Relaxed structures: Pm-3m NdCd(100) on R-3m Ca2AsI(0001)

9 cells of NdCd(100) on 8 of Ca2AsI(0001), with [012] along [11-20]; the film is strained by +3.8% and −3.0% in the plane and −0.5% along its normal. The learned potential PET-MAD placed the film on the substrate, for up to three pairs of terminations. DFT then relaxed up to 6 Å on each side of the interface, with the rest of the substrate held and the rest of the film rigid, and the same atoms of each slab alone.

The interface (24 As, 48 Ca, 36 Cd, 24 I and 36 Nd atoms), relaxed in r2SCAN+rVV10:
168
Lattice="4.372 -7.5725 0 15.3019 3.7862 0 0 0 51.2" pbc="T T F"
I 8.616 -2.601 6.696
I 17.359 -2.601 6.696
I 6.429 1.185 6.696
I 15.173 1.185 6.696
Ca 10.779 -3.876 8.709
Ca 8.593 -0.09 8.709
Ca 17.337 -0.09 8.709
Ca 15.151 3.697 8.709
Ca 6.673 -3.725 8.901
Ca 15.417 -3.725 8.901
Ca 4.487 0.061 8.901
Ca 13.231 0.061 8.901
As 4.37 -5.052 10.129
As 13.114 -5.052 10.129
As 2.184 -1.265 10.129
As 10.928 -1.265 10.129
As 8.74 -5.055 10.388
As 6.554 -1.269 10.388
As 15.298 -1.269 10.388
As 13.112 2.517 10.388
Ca 6.5 -6.346 11.654
Ca 4.314 -2.56 11.654
Ca 13.057 -2.56 11.654
Ca 8.795 -2.498 11.737
Ca 17.539 -2.498 11.737
Ca 10.871 1.226 11.654
Ca 6.609 1.288 11.737
Ca 15.353 1.288 11.737
I 2.186 -3.786 13.946
I 6.558 -3.786 13.946
I 10.93 -3.786 13.946
I 15.302 -3.786 13.946
I 0 0 13.946
I 4.372 0 13.946
I 8.744 0 13.946
I 13.116 0 13.946
Ca 4.372 -5.048 16.205
Ca 8.744 -5.048 16.205
Ca 13.116 -5.048 16.205
Ca 2.186 -1.262 16.205
Ca 6.558 -1.262 16.205
Ca 10.93 -1.262 16.205
Ca 15.302 -1.262 16.205
Ca 13.116 2.524 16.205
As 6.558 -6.31 17.648
As 4.372 -2.524 17.648
As 8.744 -2.524 17.648
As 13.116 -2.524 17.648
As 17.488 -2.524 17.648
As 6.558 1.262 17.648
As 10.93 1.262 17.648
As 15.302 1.262 17.648
Ca 2.186 -3.786 19.091
Ca 6.558 -3.786 19.091
Ca 10.93 -3.786 19.091
Ca 15.302 -3.786 19.091
Ca 0 0 19.091
Ca 4.372 0 19.091
Ca 8.744 0 19.091
Ca 13.116 0 19.091
I 4.372 -5.048 21.35
I 8.744 -5.048 21.35
I 13.116 -5.048 21.35
I 2.186 -1.262 21.35
I 6.558 -1.262 21.35
I 10.93 -1.262 21.35
I 15.302 -1.262 21.35
I 13.116 2.524 21.35
Ca 6.533 -6.307 23.544
Ca 4.329 -2.501 23.557
Ca 8.801 -2.493 23.625
Ca 13.085 -2.516 23.641
Ca 17.494 -2.509 23.596
Ca 10.937 1.247 23.622
Ca 6.583 1.315 23.635
Ca 15.293 1.252 23.632
As 6.558 -3.755 24.93
As 15.304 -3.772 25.015
As 0.01 -0.001 25.034
As 4.323 0.035 24.987
As 2.181 -3.776 25.066
As 10.936 -3.767 25.145
As 8.772 0.02 25.104
As 13.108 -0.01 25.082
Ca 6.489 -1.193 26.34
Ca 4.433 -5.01 26.355
Ca 8.684 -5.046 26.467
Ca 15.303 -1.308 26.524
Ca 2.201 -1.247 26.538
Ca 13.076 2.555 26.458
Ca 13.208 -5.019 26.571
Ca 10.96 -1.238 26.633
I 15.027 1.193 28.546
I 6.574 1.362 28.642
I 7.492 -2.859 28.703
I 18.117 -2.368 28.721
Nd 8.788 -0.512 30.642
Nd 4.773 -0.53 30.736
Nd 12.599 -0.368 30.662
Nd 5.111 -4.273 30.772
Nd 16.52 -4.266 30.802
Nd 12.85 -4.237 30.756
Nd 0.915 -0.472 30.751
Nd 9.113 -4.413 30.928
Nd 16.497 -0.476 30.908
Cd 10.809 -2.27 32.524
Cd 7.088 -6.192 32.595
Cd 3.02 -2.361 32.594
Cd 6.877 -2.308 32.646
Cd 14.536 -2.31 32.584
Cd 10.469 1.334 32.588
Cd 14.349 1.484 32.65
Cd 18.576 -2.425 32.703
Cd 6.768 1.264 32.67
Nd 5.067 -4.261 34.478
Nd 8.952 -4.263 34.473
Nd 12.802 -4.267 34.471
Nd 16.649 -4.239 34.488
Nd 0.954 -0.507 34.523
Nd 4.789 -0.455 34.511
Nd 12.583 -0.466 34.505
Nd 16.474 -0.481 34.509
Nd 8.738 -0.528 34.555
Cd 7.118 -6.161 36.359
Cd 2.989 -2.375 36.359
Cd 6.875 -2.375 36.359
Cd 10.762 -2.375 36.359
Cd 14.648 -2.375 36.359
Cd 18.534 -2.375 36.359
Cd 6.632 1.412 36.359
Cd 10.519 1.412 36.359
Cd 14.405 1.412 36.359
Nd 5.054 -4.268 38.259
Nd 8.94 -4.268 38.259
Nd 12.826 -4.268 38.259
Nd 16.712 -4.268 38.259
Nd 0.925 -0.482 38.259
Nd 4.811 -0.482 38.259
Nd 8.697 -0.482 38.259
Nd 12.583 -0.482 38.259
Nd 16.469 -0.481 38.259
Cd 7.124 -6.162 40.272
Cd 2.995 -2.376 40.272
Cd 6.881 -2.376 40.272
Cd 10.767 -2.376 40.272
Cd 14.653 -2.376 40.272
Cd 18.539 -2.375 40.272
Cd 6.638 1.411 40.272
Cd 10.524 1.411 40.272
Cd 14.41 1.411 40.272
Nd 5.058 -4.272 42.29
Nd 8.944 -4.272 42.29
Nd 12.831 -4.272 42.29
Nd 16.717 -4.272 42.29
Nd 0.929 -0.486 42.29
Nd 4.815 -0.486 42.29
Nd 8.701 -0.486 42.29
Nd 12.588 -0.486 42.29
Nd 16.474 -0.486 42.29
Cd 7.125 -6.165 44.196
Cd 2.996 -2.379 44.196
Cd 6.882 -2.379 44.196
Cd 10.768 -2.379 44.196
Cd 14.654 -2.379 44.196
Cd 18.54 -2.379 44.196
Cd 6.639 1.407 44.196
Cd 10.525 1.407 44.196
Cd 14.411 1.407 44.196

The strained slab of Pm-3m NdCd(100) alone (36 Cd and 36 Nd atoms), relaxed in r2SCAN+rVV10:
72
Lattice="4.372 -7.5725 0 15.3019 3.7862 0 0 0 26.88" pbc="T T F"
Nd 8.933 -4.235 6.936
Nd 12.81 -4.227 6.942
Nd 16.697 -4.234 6.929
Nd 4.809 -0.451 6.935
Nd 0.914 -0.44 6.931
Nd 8.69 -0.44 6.929
Nd 12.577 -0.447 6.943
Nd 16.46 -0.442 6.941
Nd 5.045 -4.231 6.951
Cd 7.119 -6.135 8.676
Cd 2.972 -2.326 8.676
Cd 6.878 -2.336 8.676
Cd 10.74 -2.331 8.679
Cd 14.646 -2.344 8.677
Cd 18.519 -2.347 8.676
Cd 6.624 1.442 8.678
Cd 10.508 1.449 8.677
Cd 14.394 1.459 8.674
Nd 5.044 -4.231 10.593
Nd 8.931 -4.234 10.601
Nd 12.814 -4.229 10.597
Nd 16.701 -4.233 10.603
Nd 0.914 -0.442 10.602
Nd 4.804 -0.449 10.601
Nd 8.687 -0.441 10.603
Nd 12.575 -0.444 10.597
Nd 16.459 -0.442 10.598
Cd 7.109 -6.124 12.481
Cd 2.979 -2.337 12.481
Cd 6.866 -2.337 12.481
Cd 10.752 -2.337 12.481
Cd 14.638 -2.337 12.481
Cd 18.524 -2.337 12.481
Cd 6.623 1.449 12.481
Cd 10.509 1.449 12.481
Cd 14.395 1.449 12.481
Nd 5.044 -4.23 14.382
Nd 8.93 -4.23 14.382
Nd 12.816 -4.23 14.382
Nd 16.703 -4.23 14.382
Nd 0.915 -0.444 14.382
Nd 4.801 -0.444 14.382
Nd 8.687 -0.444 14.382
Nd 12.573 -0.444 14.382
Nd 16.46 -0.444 14.382
Cd 7.114 -6.124 16.394
Cd 2.985 -2.338 16.394
Cd 6.871 -2.338 16.394
Cd 10.757 -2.338 16.394
Cd 14.643 -2.338 16.394
Cd 18.53 -2.338 16.394
Cd 6.628 1.448 16.394
Cd 10.514 1.448 16.394
Cd 14.401 1.448 16.394
Nd 5.048 -4.235 18.413
Nd 8.935 -4.235 18.413
Nd 12.821 -4.235 18.413
Nd 16.707 -4.235 18.413
Nd 0.919 -0.449 18.413
Nd 4.806 -0.449 18.413
Nd 8.692 -0.449 18.413
Nd 12.578 -0.449 18.413
Nd 16.464 -0.449 18.413
Cd 7.115 -6.128 20.319
Cd 2.986 -2.341 20.319
Cd 6.872 -2.341 20.319
Cd 10.758 -2.341 20.319
Cd 14.645 -2.341 20.319
Cd 18.531 -2.341 20.319
Cd 6.629 1.445 20.319
Cd 10.515 1.445 20.319
Cd 14.402 1.445 20.319

The interface (24 As, 48 Ca, 36 Cd, 24 I and 36 Nd atoms), relaxed in r2SCAN+rVV10:
168
Lattice="4.372 -7.5725 0 15.3019 3.7862 0 0 0 50.4" pbc="T T F"
I 8.616 -2.601 6.845
I 17.359 -2.601 6.845
I 6.429 1.185 6.845
I 15.173 1.185 6.845
Ca 10.779 -3.876 8.858
Ca 8.593 -0.09 8.858
Ca 17.337 -0.09 8.858
Ca 15.151 3.697 8.858
Ca 6.673 -3.725 9.05
Ca 15.417 -3.725 9.05
Ca 4.487 0.061 9.05
Ca 13.231 0.061 9.05
As 4.37 -5.052 10.278
As 13.114 -5.052 10.278
As 2.184 -1.265 10.278
As 10.928 -1.265 10.278
As 8.74 -5.055 10.537
As 6.554 -1.269 10.537
As 15.298 -1.269 10.537
As 13.112 2.517 10.537
Ca 6.5 -6.346 11.803
Ca 4.314 -2.56 11.803
Ca 13.057 -2.56 11.803
Ca 10.871 1.226 11.803
Ca 8.795 -2.498 11.886
Ca 17.539 -2.498 11.886
Ca 6.609 1.288 11.886
Ca 15.353 1.288 11.886
I 2.186 -3.786 14.095
I 6.558 -3.786 14.095
I 10.93 -3.786 14.095
I 15.302 -3.786 14.095
I 0 0 14.095
I 4.372 0 14.095
I 8.744 0 14.095
I 13.116 0 14.095
Ca 4.372 -5.048 16.353
Ca 8.744 -5.048 16.353
Ca 13.116 -5.048 16.353
Ca 2.186 -1.262 16.353
Ca 6.558 -1.262 16.353
Ca 10.93 -1.262 16.353
Ca 15.302 -1.262 16.353
Ca 13.116 2.524 16.353
As 6.558 -6.31 17.797
As 4.372 -2.524 17.797
As 8.744 -2.524 17.797
As 13.116 -2.524 17.797
As 17.488 -2.524 17.797
As 6.558 1.262 17.797
As 10.93 1.262 17.797
As 15.302 1.262 17.797
Ca 2.186 -3.786 19.24
Ca 6.558 -3.786 19.24
Ca 10.93 -3.786 19.24
Ca 15.302 -3.786 19.24
Ca 0 0 19.24
Ca 4.372 0 19.24
Ca 8.744 0 19.24
Ca 13.116 0 19.24
I 4.372 -5.048 21.498
I 8.744 -5.048 21.498
I 13.116 -5.048 21.498
I 2.186 -1.262 21.498
I 6.558 -1.262 21.498
I 10.93 -1.262 21.498
I 15.302 -1.262 21.498
I 13.116 2.524 21.498
Ca 13.068 -2.51 23.73
Ca 17.517 -2.484 23.712
Ca 10.899 1.269 23.715
Ca 15.325 1.289 23.72
Ca 6.591 -6.292 23.755
Ca 4.405 -2.493 23.755
Ca 8.777 -2.504 23.792
Ca 6.564 1.309 23.793
As 15.277 -3.744 25.094
As 13.096 0.012 25.127
As 4.408 -7.548 25.153
As 6.603 -3.771 25.212
As 2.217 -3.743 25.159
As 4.387 0.03 25.232
As 8.738 0.027 25.191
As 10.947 -3.746 25.288
Ca 15.29 -1.221 26.521
Ca 13.07 2.56 26.493
Ca 4.424 -5.016 26.586
Ca 13.177 -5.024 26.645
Ca 6.551 -1.246 26.642
Ca 8.788 -5.037 26.724
Ca 2.218 -1.237 26.663
Ca 10.922 -1.17 26.702
I 17.49 -2.469 28.438
I 15.184 1.383 28.557
I 8.554 -2.337 28.833
I 6.795 1.156 28.911
Cd 10.993 1.471 28.852
Cd 6.929 -4.86 29.582
Cd 4.903 -7.135 29.703
Cd 3.526 -0.136 29.784
Cd 4.022 -3.891 29.953
Cd 11.986 -3.613 30.095
Cd 11.872 -0.76 30.12
Cd 15.001 -3.713 30.218
Cd 14.954 -0.775 30.522
Nd 1.787 -2.095 31.535
Nd 9.136 1.405 31.521
Nd 13.187 1.782 31.525
Nd 5.814 -2.016 31.551
Nd 9.632 -5.86 31.782
Nd 17.503 -2.214 31.779
Nd 9.6 -2.151 31.939
Nd 5.875 -5.899 32.271
Nd 13.324 -2.237 32.406
Cd 3.768 -3.776 33.597
Cd 11.286 0.006 33.629
Cd 15.277 -0.044 33.629
Cd 15.568 -4.241 33.661
Cd 3.684 -0.424 33.657
Cd 7.4 -0.212 33.664
Cd 15.002 3.329 33.748
Cd 11.581 -4.311 33.776
Cd 7.691 -3.893 33.788
Nd 5.884 -5.937 35.621
Nd 9.77 -5.937 35.621
Nd 1.755 -2.151 35.621
Nd 5.641 -2.151 35.621
Nd 9.527 -2.151 35.621
Nd 13.414 -2.151 35.621
Nd 17.3 -2.151 35.621
Nd 9.285 1.635 35.621
Nd 13.171 1.635 35.621
Cd 3.82 -4.044 37.522
Cd 7.706 -4.044 37.522
Cd 11.592 -4.044 37.522
Cd 15.478 -4.044 37.522
Cd 3.577 -0.258 37.522
Cd 7.463 -0.258 37.522
Cd 11.349 -0.258 37.522
Cd 15.235 -0.258 37.522
Cd 14.992 3.528 37.522
Nd 5.883 -5.937 39.514
Nd 9.769 -5.937 39.514
Nd 1.754 -2.151 39.514
Nd 5.64 -2.151 39.514
Nd 9.526 -2.151 39.514
Nd 13.412 -2.151 39.514
Nd 17.299 -2.151 39.514
Nd 9.283 1.635 39.514
Nd 13.169 1.635 39.514
Cd 3.822 -4.048 41.578
Cd 7.708 -4.048 41.578
Cd 11.594 -4.048 41.578
Cd 15.481 -4.048 41.578
Cd 3.579 -0.261 41.578
Cd 7.465 -0.261 41.578
Cd 11.351 -0.261 41.578
Cd 15.238 -0.261 41.578
Cd 14.995 3.525 41.578
Nd 5.883 -5.941 43.406
Nd 9.77 -5.941 43.406
Nd 1.754 -2.155 43.406
Nd 5.641 -2.155 43.406
Nd 9.527 -2.155 43.406
Nd 13.413 -2.155 43.406
Nd 17.299 -2.155 43.406
Nd 9.284 1.631 43.406
Nd 13.17 1.631 43.406

The strained slab of Pm-3m NdCd(100) alone (36 Cd and 36 Nd atoms), relaxed in r2SCAN+rVV10:
72
Lattice="4.372 -7.5725 0 15.3019 3.7862 0 0 0 26.88" pbc="T T F"
Cd 3.847 -4.004 6.797
Cd 7.733 -4.004 6.797
Cd 11.619 -4.004 6.797
Cd 15.505 -4.004 6.797
Cd 3.604 -0.218 6.797
Cd 7.49 -0.218 6.797
Cd 11.376 -0.218 6.797
Cd 15.263 -0.218 6.797
Cd 15.02 3.569 6.797
Nd 5.911 -5.897 8.653
Nd 9.797 -5.897 8.653
Nd 1.782 -2.111 8.653
Nd 5.668 -2.111 8.653
Nd 9.554 -2.111 8.653
Nd 13.441 -2.111 8.653
Nd 17.327 -2.111 8.653
Nd 9.312 1.676 8.653
Nd 13.198 1.676 8.653
Cd 3.846 -4.003 10.602
Cd 7.732 -4.003 10.602
Cd 11.618 -4.003 10.602
Cd 15.504 -4.003 10.602
Cd 3.603 -0.217 10.602
Cd 7.489 -0.217 10.602
Cd 11.375 -0.217 10.602
Cd 15.261 -0.217 10.602
Cd 15.018 3.57 10.602
Nd 5.909 -5.895 12.519
Nd 9.795 -5.895 12.519
Nd 1.78 -2.109 12.519
Nd 5.666 -2.109 12.519
Nd 9.552 -2.109 12.519
Nd 13.438 -2.109 12.519
Nd 17.325 -2.109 12.519
Nd 9.309 1.677 12.519
Nd 13.196 1.677 12.519
Cd 3.844 -4.002 14.42
Cd 7.731 -4.002 14.42
Cd 11.617 -4.002 14.42
Cd 15.503 -4.002 14.42
Cd 3.602 -0.216 14.42
Cd 7.488 -0.216 14.42
Cd 11.374 -0.216 14.42
Cd 15.26 -0.216 14.42
Cd 15.017 3.57 14.42
Nd 5.908 -5.895 16.412
Nd 9.794 -5.895 16.412
Nd 1.779 -2.109 16.412
Nd 5.665 -2.109 16.412
Nd 9.551 -2.109 16.412
Nd 13.437 -2.109 16.412
Nd 17.323 -2.109 16.412
Nd 9.308 1.677 16.412
Nd 13.194 1.677 16.412
Cd 3.847 -4.006 18.476
Cd 7.733 -4.006 18.476
Cd 11.619 -4.006 18.476
Cd 15.505 -4.006 18.476
Cd 3.604 -0.22 18.476
Cd 7.49 -0.22 18.476
Cd 11.376 -0.22 18.476
Cd 15.262 -0.219 18.476
Cd 15.02 3.567 18.476
Nd 5.908 -5.899 20.304
Nd 9.794 -5.899 20.304
Nd 1.779 -2.113 20.304
Nd 5.665 -2.113 20.304
Nd 9.552 -2.113 20.304
Nd 13.438 -2.113 20.304
Nd 17.324 -2.113 20.304
Nd 9.309 1.673 20.304
Nd 13.195 1.673 20.304
